Relaxed surfaces of Ba3SrTi4O12 (I4mm)

Miller indices refer to the conventional cell with roughly a = 8.0 Å, c = 8.4 Å. A slab's termination, or an adsorbate's site, needn't be the most stable one. Unless it was free, the lattice is the bulk crystal's, which may come from another functional.

A (100) slab with CO added as an adsorbate (Ba9CO37Sr3Ti12), relaxed in r2SCAN with the first 34 atoms held:
62
Lattice="7.9118 0 0 0 8.1227 0 0 0 27.7222" pbc="T T F"
O 3.956 1.474 6.572
O 0 1.558 6.555
O 2.008 3.682 6.654
O 5.903 3.682 6.654
Ti 2.003 2.002 6.765
Ti 5.909 2.002 6.765
Ba 0 4.246 8.46
Ba 3.956 4.3 8.458
O 2.02 1.774 8.579
O 5.892 1.774 8.579
O 2.028 6.195 8.736
O 5.884 6.195 8.736
Ba 0 8.054 8.687
Sr 3.956 0.045 8.864
O 0 2 10.542
O 1.966 3.949 10.509
O 5.946 3.949 10.509
O 3.956 1.983 10.597
O 0 6.019 10.626
Ti 1.983 6.204 10.586
Ti 5.929 6.204 10.586
Ti 1.962 2.146 10.657
Ti 5.95 2.146 10.657
O 3.956 6.074 10.664
O 1.983 8.084 10.688
O 5.928 8.084 10.688
Ba 3.956 0.008 12.611
O 1.927 2.109 12.611
O 5.985 2.109 12.611
Ba 3.956 4.151 12.611
Sr 0 4.251 12.611
O 1.931 5.957 12.611
O 5.981 5.957 12.611
Ba 0 8.119 12.611
O 1.995 8.08 14.522
O 5.941 8.085 14.53
O 3.998 1.976 14.618
Ti 1.911 2.149 14.603
Ti 5.89 2.141 14.571
O 0.009 6.025 14.591
O 3.966 6.081 14.552
Ti 1.988 6.2 14.62
Ti 5.923 6.203 14.622
O 0.021 1.997 14.714
O 5.958 3.946 14.722
O 1.98 3.956 14.716
Sr 3.943 0.01 16.329
O 2.043 6.211 16.472
O 5.887 6.202 16.472
Ba 0.006 8.042 16.51
O 2.067 1.771 16.638
O 5.825 1.731 16.71
Ba 0.005 4.346 16.748
Ba 3.977 4.305 16.806
Ti 6.148 2.031 18.492
Ti 1.867 2.085 18.481
O 0.017 1.581 18.622
O 5.951 3.715 18.584
O 1.984 3.769 18.557
C 3.665 1.252 19.244
O 4.882 0.904 19.506
O 2.719 1.08 20.062
